Relaxed structures from a DFT study of gaseous Te(SiH3)2; name: bis(silyl)tellurium

They can include metastable forms and fragments. An ion may have rearranged or come apart. Learned potentials proposed many of the starting structures.

The neutral form of Te(SiH3)2 (6 H, 2 Si and 1 Te atoms, singlet), relaxed in ωB97X-D3(BJ):
9
pbc="F F F"
Te -1.665 -0.296 -0.58
Si -0.4 1.675 0.188
H 0.078 1.472 1.576
H 0.769 1.91 -0.691
H -1.312 2.841 0.135
Si 0.336 -1.687 -0.21
H 1.452 -1.217 -1.064
H 0.757 -1.617 1.209
H -0.016 -3.081 -0.564

The cation of Te(SiH3)2 (6 H, 2 Si and 1 Te atoms, charge +1, doublet), relaxed in ωB97X-D3(BJ):
9
pbc="F F F"
Te 0.672 -0.806 -1.419
Si -0.791 1.241 -1.045
H -0.198 1.884 0.141
H -0.696 2.022 -2.287
H -2.109 0.631 -0.791
Si 0.769 -1.215 1.09
H -0.601 -0.921 1.547
H 1.766 -0.219 1.522
H 1.186 -2.617 1.242

The anion of Te(SiH3)2 (6 H, 2 Si and 1 Te atoms, charge -1, doublet), relaxed in ωB97X-D3(BJ):
9
pbc="F F F"
Te -0.515 -0.389 -1.983
Si -0.087 1.694 0.124
H 1.365 1.967 -0.157
H -0.818 2.769 -0.632
H -0.229 2.185 1.571
Si -0.022 -1.79 -0.074
H 1.249 -1.427 0.619
H -1.077 -1.774 0.98
H 0.133 -3.234 -0.448
